Relaxed structures from a DFT study of cyclo[CH(SiH)CHCHCHCH] adsorbed on Si-terminated CoSi2(111)

They can include metastable forms and reference structures, such as a clean host or a free molecule. Learned potentials proposed many of the starting structures, and made any amorphous part.

A slab (C5Co36H6Si73), relaxed in rev-vdW-DF2 with the first 54 atoms held:
120
Lattice="11.3475 0 0 -5.6737 9.8272 0 0 0 27.5" pbc="T T F"
Si 0 2.184 6
Si 3.783 2.184 6
Si 7.565 2.184 6
Si -1.891 5.46 6
Si 1.891 5.46 6
Si 5.674 5.46 6
Si -3.782 8.735 6
Si 0 8.735 6
Si 3.783 8.735 6
Co 1.891 1.092 6.772
Co 5.674 1.092 6.772
Co 9.456 1.092 6.772
Co 0 4.368 6.772
Co 3.783 4.368 6.772
Co 7.565 4.368 6.772
Co -1.891 7.643 6.772
Co 1.891 7.643 6.772
Co 5.674 7.643 6.772
Si 0 0 7.544
Si 3.783 0 7.544
Si 7.565 0 7.544
Si -1.891 3.276 7.544
Si 1.891 3.276 7.544
Si 5.674 3.276 7.544
Si -3.783 6.552 7.544
Si 0 6.552 7.544
Si 3.783 6.552 7.544
Si 1.891 1.092 9.088
Si 5.674 1.092 9.088
Si 9.456 1.092 9.088
Si 0 4.368 9.088
Si 3.783 4.368 9.088
Si 7.565 4.368 9.088
Si -1.891 7.643 9.088
Si 1.891 7.643 9.088
Si 5.674 7.643 9.088
Co 0 0 9.861
Co 3.783 0 9.861
Co 7.565 0 9.861
Co -1.891 3.276 9.861
Co 1.891 3.276 9.861
Co 5.674 3.276 9.861
Co -3.783 6.552 9.861
Co 0 6.552 9.861
Co 3.783 6.552 9.861
Si 0 2.184 10.633
Si 3.783 2.184 10.633
Si 7.565 2.184 10.633
Si -1.891 5.46 10.633
Si 1.891 5.46 10.633
Si 5.674 5.46 10.633
Si -3.782 8.735 10.633
Si 0 8.735 10.633
Si 3.783 8.735 10.633
Si 0.032 0.032 12.183
Si -1.855 3.278 12.183
Si 1.903 3.263 12.185
Si 5.692 3.255 12.185
Si -3.738 6.544 12.196
Si 0.03 6.536 12.191
Si 3.806 6.511 12.189
Si -1.88 9.823 12.188
Si 1.925 9.818 12.177
Co 3.788 2.171 12.939
Co 7.586 2.176 12.929
Co 5.716 5.429 12.922
Co -3.769 8.743 12.946
Co 0.024 8.741 12.909
Co 3.819 8.711 12.907
Co 0.018 2.217 13.03
Co 1.902 5.434 12.976
Co -1.847 5.454 12.973
Si 9.471 1.077 13.65
Si 5.683 1.101 13.696
Si 7.606 4.347 13.716
Si 3.805 4.353 13.697
Si -1.875 7.649 13.695
Si 1.904 7.636 13.668
Si 5.697 7.616 13.661
Si 1.898 1.098 13.756
Si 0.019 4.379 13.834
Si 7.58 2.155 15.239
Si 5.74 5.391 15.226
Si 3.798 8.675 15.186
Si 0.015 8.791 15.181
Si 3.795 2.165 15.251
Si 1.91 5.427 15.304
Si -1.864 5.456 15.289
Si -3.795 8.769 15.26
Si 0.032 2.264 15.375
Co 9.473 1.024 15.9
Co 5.697 7.561 15.947
Co 5.68 1.099 16.017
Co 3.83 4.347 15.991
Co 7.653 4.309 16.037
Co -1.909 7.679 15.996
Co 1.922 7.658 15.964
Co 1.917 1.116 16.125
Co 0.001 4.522 16.297
Si 3.798 6.536 16.628
Si 7.579 6.518 16.645
Si 0.007 6.764 16.557
Si 1.9 9.824 16.629
Si 3.815 0.003 16.689
Si 5.718 3.278 16.688
Si 5.571 9.675 16.656
Si 9.483 3.097 16.825
Si 2.02 3.279 16.83
Si 1.078 0.926 18.261
C -0.766 4.59 18.41
C 0.609 4.834 18.41
H -1.527 5.372 18.478
C -1.088 3.143 18.631
H 1.068 5.815 18.558
C 1.377 3.579 18.651
C 0.299 2.512 19
H 1.763 0.175 19.366
H 9.493 2.952 19.398
H 2.193 3.657 19.383
H 0.288 2.36 20.094

A slab (C5Co36H6Si73), relaxed in rev-vdW-DF2 with the first 54 atoms held:
120
Lattice="11.3475 0 0 -5.6737 9.8272 0 0 0 27.5" pbc="T T F"
Si 0 2.184 6
Si 3.783 2.184 6
Si 7.565 2.184 6
Si -1.891 5.46 6
Si 1.891 5.46 6
Si 5.674 5.46 6
Si -3.782 8.735 6
Si 0 8.735 6
Si 3.783 8.735 6
Co 1.891 1.092 6.772
Co 5.674 1.092 6.772
Co 9.456 1.092 6.772
Co 0 4.368 6.772
Co 3.783 4.368 6.772
Co 7.565 4.368 6.772
Co -1.891 7.643 6.772
Co 1.891 7.643 6.772
Co 5.674 7.643 6.772
Si 0 0 7.544
Si 3.783 0 7.544
Si 7.565 0 7.544
Si -1.891 3.276 7.544
Si 1.891 3.276 7.544
Si 5.674 3.276 7.544
Si -3.783 6.552 7.544
Si 0 6.552 7.544
Si 3.783 6.552 7.544
Si 1.891 1.092 9.088
Si 5.674 1.092 9.088
Si 9.456 1.092 9.088
Si 0 4.368 9.088
Si 3.783 4.368 9.088
Si 7.565 4.368 9.088
Si -1.891 7.643 9.088
Si 1.891 7.643 9.088
Si 5.674 7.643 9.088
Co 0 0 9.861
Co 3.783 0 9.861
Co 7.565 0 9.861
Co -1.891 3.276 9.861
Co 1.891 3.276 9.861
Co 5.674 3.276 9.861
Co -3.783 6.552 9.861
Co 0 6.552 9.861
Co 3.783 6.552 9.861
Si 0 2.184 10.633
Si 3.783 2.184 10.633
Si 7.565 2.184 10.633
Si -1.891 5.46 10.633
Si 1.891 5.46 10.633
Si 5.674 5.46 10.633
Si -3.782 8.735 10.633
Si 0 8.735 10.633
Si 3.783 8.735 10.633
Si -1.862 3.261 12.189
Si 1.92 3.27 12.195
Si 5.704 3.261 12.186
Si -3.75 6.533 12.187
Si 0.029 6.538 12.182
Si 3.807 6.537 12.191
Si -5.651 9.806 12.192
Si -1.852 9.804 12.195
Si 1.917 9.811 12.19
Co 0.027 2.166 12.931
Co 3.814 2.167 12.93
Co 7.591 2.171 12.939
Co -1.862 5.444 12.945
Co 5.7 5.446 12.936
Co -3.754 8.718 12.931
Co 3.797 8.721 12.941
Co 1.91 5.457 12.957
Co 0.035 8.713 12.955
Si 1.915 1.079 13.702
Si 5.697 1.077 13.709
Si 9.477 1.081 13.714
Si 0.021 4.352 13.712
Si 3.799 4.357 13.694
Si 7.583 4.356 13.707
Si -1.87 7.63 13.706
Si 5.69 7.633 13.699
Si 1.917 7.632 13.756
Si 0.021 2.172 15.243
Si 3.812 2.168 15.242
Si 7.591 2.19 15.244
Si -1.889 5.435 15.248
Si 5.703 5.446 15.248
Si -3.759 8.719 15.243
Si 1.902 5.477 15.278
Si 0.04 8.709 15.264
Si 3.806 8.736 15.251
Co 1.911 1.078 16.006
Co 5.705 1.074 16.013
Co 9.481 1.085 16.023
Co 0.02 4.354 16.016
Co 3.798 4.354 15.986
Co 7.582 4.359 16.021
Co -1.861 7.629 16.005
Co 5.69 7.641 15.997
Co 1.958 7.661 16.148
Si 3.789 0.002 16.657
Si 7.608 0.053 16.711
Si -1.873 3.265 16.689
Si 1.912 3.255 16.655
Si 5.679 3.267 16.684
Si 3.839 6.519 16.681
Si -3.773 6.551 16.679
Si -5.65 9.824 16.68
Si -0.047 6.473 16.75
Si 1.252 7.774 18.28
H 0.288 8.761 18.869
H 5.235 5.85 19.152
H 2.737 4.932 19.308
C 4.351 6.438 19.401
C 3.062 5.954 19.493
C 4.354 7.84 19.744
H 5.234 8.481 19.737
C 2.17 7.064 19.845
C 3.076 8.226 20.052
H 2.75 9.217 20.361
H 1.367 6.876 20.571

A slab (C5Co36H6Si73), relaxed in rev-vdW-DF2 with the first 54 atoms held:
120
Lattice="11.3475 0 0 -5.6737 9.8272 0 0 0 27.5" pbc="T T F"
Si 0 2.184 6
Si 3.783 2.184 6
Si 7.565 2.184 6
Si -1.891 5.46 6
Si 1.891 5.46 6
Si 5.674 5.46 6
Si -3.782 8.735 6
Si 0 8.735 6
Si 3.783 8.735 6
Co 1.891 1.092 6.772
Co 5.674 1.092 6.772
Co 9.456 1.092 6.772
Co 0 4.368 6.772
Co 3.783 4.368 6.772
Co 7.565 4.368 6.772
Co -1.891 7.643 6.772
Co 1.891 7.643 6.772
Co 5.674 7.643 6.772
Si 0 0 7.544
Si 3.783 0 7.544
Si 7.565 0 7.544
Si -1.891 3.276 7.544
Si 1.891 3.276 7.544
Si 5.674 3.276 7.544
Si -3.783 6.552 7.544
Si 0 6.552 7.544
Si 3.783 6.552 7.544
Si 1.891 1.092 9.088
Si 5.674 1.092 9.088
Si 9.456 1.092 9.088
Si 0 4.368 9.088
Si 3.783 4.368 9.088
Si 7.565 4.368 9.088
Si -1.891 7.643 9.088
Si 1.891 7.643 9.088
Si 5.674 7.643 9.088
Co 0 0 9.861
Co 3.783 0 9.861
Co 7.565 0 9.861
Co -1.891 3.276 9.861
Co 1.891 3.276 9.861
Co 5.674 3.276 9.861
Co -3.783 6.552 9.861
Co 0 6.552 9.861
Co 3.783 6.552 9.861
Si 0 2.184 10.633
Si 3.783 2.184 10.633
Si 7.565 2.184 10.633
Si -1.891 5.46 10.633
Si 1.891 5.46 10.633
Si 5.674 5.46 10.633
Si -3.782 8.735 10.633
Si 0 8.735 10.633
Si 3.783 8.735 10.633
Si 3.814 0.006 12.183
Si -1.869 3.261 12.184
Si 1.927 3.267 12.193
Si 5.69 3.26 12.183
Si -3.759 6.529 12.189
Si 0.044 6.548 12.194
Si 3.814 6.534 12.189
Si -5.642 9.812 12.186
Si 1.915 9.815 12.191
Co 0.016 2.172 12.923
Co 7.584 2.168 12.931
Co -1.851 5.446 12.922
Co -3.754 8.718 12.935
Co 0.025 8.734 12.947
Co 3.81 8.724 12.929
Co 3.805 2.184 12.986
Co 5.69 5.441 12.964
Co 1.929 5.454 12.953
Si 1.908 1.084 13.689
Si 5.691 1.093 13.741
Si 9.471 1.082 13.704
Si 0.032 4.354 13.701
Si 7.59 4.356 13.671
Si -1.868 7.634 13.685
Si 1.911 7.642 13.718
Si 5.691 7.631 13.703
Si 3.802 4.356 13.771
Si 0.004 2.164 15.224
Si 7.604 2.171 15.237
Si -1.842 5.456 15.223
Si -3.786 8.71 15.233
Si 3.806 8.753 15.219
Si 3.836 2.202 15.324
Si 5.686 5.43 15.287
Si 1.922 5.46 15.266
Si 0.011 8.761 15.263
Co 7.626 4.366 15.947
Co 1.905 1.073 15.972
Co 9.472 1.089 16.023
Co 0.035 4.356 16.014
Co -1.871 7.637 15.98
Co 5.681 7.635 16.017
Co 1.902 7.653 16.034
Co 5.751 1.113 16.104
Co 3.775 4.405 16.181
Si 1.86 3.218 16.645
Si -3.758 6.543 16.63
Si 0.012 0.004 16.671
Si -1.86 3.279 16.676
Si 5.794 3.304 16.746
Si 0.008 6.545 16.658
Si 3.786 6.617 16.653
Si -1.97 9.77 16.741
Si 1.948 9.818 16.708
Si 5.224 0.811 18.284
C 4.048 4.582 18.309
C 5.277 3.68 18.561
H 4.191 5.598 18.724
C 2.912 3.871 18.947
H 6.084 4.183 19.111
H 1.925 4.324 19.069
H 0.092 9.596 19.222
C 4.751 2.411 19.281
C 3.286 2.67 19.463
H 2.609 1.958 19.938
H 5.24 2.263 20.263

A slab (C5Co36H6Si73), relaxed in rev-vdW-DF2 with the first 54 atoms held:
120
Lattice="11.3475 0 0 -5.6737 9.8272 0 0 0 27.5" pbc="T T F"
Si 0 2.184 6
Si 3.783 2.184 6
Si 7.565 2.184 6
Si -1.891 5.46 6
Si 1.891 5.46 6
Si 5.674 5.46 6
Si -3.782 8.735 6
Si 0 8.735 6
Si 3.783 8.735 6
Co 1.891 1.092 6.772
Co 5.674 1.092 6.772
Co 9.456 1.092 6.772
Co 0 4.368 6.772
Co 3.783 4.368 6.772
Co 7.565 4.368 6.772
Co -1.891 7.643 6.772
Co 1.891 7.643 6.772
Co 5.674 7.643 6.772
Si 0 0 7.544
Si 3.783 0 7.544
Si 7.565 0 7.544
Si -1.891 3.276 7.544
Si 1.891 3.276 7.544
Si 5.674 3.276 7.544
Si -3.783 6.552 7.544
Si 0 6.552 7.544
Si 3.783 6.552 7.544
Si 1.891 1.092 9.088
Si 5.674 1.092 9.088
Si 9.456 1.092 9.088
Si 0 4.368 9.088
Si 3.783 4.368 9.088
Si 7.565 4.368 9.088
Si -1.891 7.643 9.088
Si 1.891 7.643 9.088
Si 5.674 7.643 9.088
Co 0 0 9.861
Co 3.783 0 9.861
Co 7.565 0 9.861
Co -1.891 3.276 9.861
Co 1.891 3.276 9.861
Co 5.674 3.276 9.861
Co -3.783 6.552 9.861
Co 0 6.552 9.861
Co 3.783 6.552 9.861
Si 0 2.184 10.633
Si 3.783 2.184 10.633
Si 7.565 2.184 10.633
Si -1.891 5.46 10.633
Si 1.891 5.46 10.633
Si 5.674 5.46 10.633
Si -3.782 8.735 10.633
Si 0 8.735 10.633
Si 3.783 8.735 10.633
Si 1.921 3.244 12.174
Si 5.695 3.246 12.197
Si -1.874 3.251 12.173
Si 0.03 6.547 12.18
Si 3.828 6.526 12.183
Si -3.76 6.555 12.195
Si -5.648 9.811 12.178
Si -1.872 9.813 12.198
Si 1.92 9.808 12.19
Co 1.935 5.447 12.931
Co 5.711 5.429 12.931
Co -1.877 5.457 12.938
Co 0.023 8.723 12.946
Co 3.809 8.705 12.934
Co 0.021 2.156 12.961
Co 3.796 2.162 12.956
Co 7.583 2.164 12.956
Co -3.767 8.742 12.969
Si 0.021 4.358 13.558
Si 5.682 1.084 13.724
Si 9.473 1.07 13.684
Si 7.594 4.349 13.715
Si 3.811 4.351 13.708
Si -1.882 7.64 13.71
Si 1.903 7.628 13.695
Si 5.693 7.618 13.692
Si 1.905 1.096 13.772
Si 1.961 5.449 15.246
Si 5.726 5.416 15.241
Si 3.777 8.689 15.227
Si 0.02 2.137 15.297
Si 3.789 2.181 15.28
Si 7.58 2.163 15.286
Si -1.889 5.452 15.268
Si 0.014 8.742 15.253
Si -3.782 8.787 15.295
Co 0.034 4.367 15.757
Co 9.448 1.048 15.959
Co 5.672 1.087 16.038
Co 7.629 4.328 16.036
Co 3.828 4.351 16.017
Co 1.904 7.626 16.011
Co 5.697 7.598 15.978
Co -1.896 7.652 16.019
Co 1.932 1.168 16.168
Si 0.003 6.531 16.555
Si 5.712 3.286 16.7
Si 3.807 6.534 16.662
Si 7.576 6.521 16.666
Si 5.572 9.712 16.709
Si -1.872 9.816 16.707
Si 1.89 9.809 16.669
Si -1.762 3.243 16.773
Si 1.881 3.42 16.836
Si 1.066 1.068 18.275
C -1.101 3.309 18.686
C 1.288 3.779 18.74
C 0.272 2.644 19.003
C 0.494 5.004 19.047
C -0.837 4.728 19.055
H 9.412 2.843 19.235
H -1.63 5.461 19.213
H 2.219 3.692 19.324
H 0.941 5.976 19.26
H 1.727 0.347 19.413
H 0.25 2.461 20.098

A slab (C5Co36H6Si73), relaxed in rev-vdW-DF2 with the first 54 atoms held:
120
Lattice="11.3475 0 0 -5.6737 9.8272 0 0 0 27.5" pbc="T T F"
Si 0 2.184 6
Si 3.783 2.184 6
Si 7.565 2.184 6
Si -1.891 5.46 6
Si 1.891 5.46 6
Si 5.674 5.46 6
Si -3.782 8.735 6
Si 0 8.735 6
Si 3.783 8.735 6
Co 1.891 1.092 6.772
Co 5.674 1.092 6.772
Co 9.456 1.092 6.772
Co 0 4.368 6.772
Co 3.783 4.368 6.772
Co 7.565 4.368 6.772
Co -1.891 7.643 6.772
Co 1.891 7.643 6.772
Co 5.674 7.643 6.772
Si 0 0 7.544
Si 3.783 0 7.544
Si 7.565 0 7.544
Si -1.891 3.276 7.544
Si 1.891 3.276 7.544
Si 5.674 3.276 7.544
Si -3.783 6.552 7.544
Si 0 6.552 7.544
Si 3.783 6.552 7.544
Si 1.891 1.092 9.088
Si 5.674 1.092 9.088
Si 9.456 1.092 9.088
Si 0 4.368 9.088
Si 3.783 4.368 9.088
Si 7.565 4.368 9.088
Si -1.891 7.643 9.088
Si 1.891 7.643 9.088
Si 5.674 7.643 9.088
Co 0 0 9.861
Co 3.783 0 9.861
Co 7.565 0 9.861
Co -1.891 3.276 9.861
Co 1.891 3.276 9.861
Co 5.674 3.276 9.861
Co -3.783 6.552 9.861
Co 0 6.552 9.861
Co 3.783 6.552 9.861
Si 0 2.184 10.633
Si 3.783 2.184 10.633
Si 7.565 2.184 10.633
Si -1.891 5.46 10.633
Si 1.891 5.46 10.633
Si 5.674 5.46 10.633
Si -3.782 8.735 10.633
Si 0 8.735 10.633
Si 3.783 8.735 10.633
Si -1.87 3.253 12.179
Si 1.908 3.26 12.195
Si 5.7 3.256 12.183
Si -3.755 6.532 12.186
Si 0.033 6.534 12.187
Si 3.807 6.538 12.191
Si -5.653 9.815 12.191
Si -1.865 9.812 12.19
Si 1.919 9.812 12.184
Co 3.798 2.173 12.945
Co -1.858 5.443 12.937
Co 1.92 5.448 12.94
Co 5.693 5.443 12.94
Co -3.762 8.72 12.938
Co 0.025 8.714 12.946
Co 3.805 8.723 12.936
Co 0.016 2.173 12.953
Co 7.588 2.166 12.957
Si 1.904 1.084 13.711
Si 5.688 1.08 13.681
Si 9.467 1.078 13.732
Si 0.026 4.362 13.706
Si 3.804 4.357 13.718
Si 7.584 4.352 13.683
Si -1.873 7.632 13.7
Si 1.915 7.636 13.718
Si 5.688 7.633 13.709
Si -1.872 5.459 15.237
Si -3.769 8.71 15.235
Si 3.817 8.709 15.243
Si -0.022 2.173 15.27
Si 3.789 2.191 15.259
Si 7.602 2.154 15.281
Si 1.931 5.46 15.252
Si 5.696 5.461 15.255
Si 0.033 8.706 15.258
Co 5.641 1.059 15.927
Co 1.883 1.097 16.02
Co 0.021 4.365 16.003
Co 3.829 4.357 16.033
Co 7.582 4.362 15.961
Co -1.867 7.616 16.015
Co 5.694 7.636 16.026
Co 1.93 7.654 16.035
Co 9.476 1.01 16.089
Si -1.941 9.786 16.598
Si 1.913 3.287 16.657
Si 0.036 6.544 16.668
Si 3.796 6.535 16.703
Si 7.577 6.528 16.669
Si -5.636 9.791 16.702
Si 7.512 -0.001 16.754
Si 5.721 3.248 16.752
Si -1.893 3.369 16.76
Si 9.553 1.565 18.271
C 6.754 0.8 18.406
C 5.832 2.1 18.395
H 4.774 1.833 18.57
H 6.172 -0.001 18.895
H -0.602 1.675 19.18
C 7.972 1.19 19.302
C 6.38 2.922 19.517
H 5.896 3.844 19.844
H 8.249 0.36 19.98
C 7.514 2.419 20.028
H 8.078 2.86 20.852
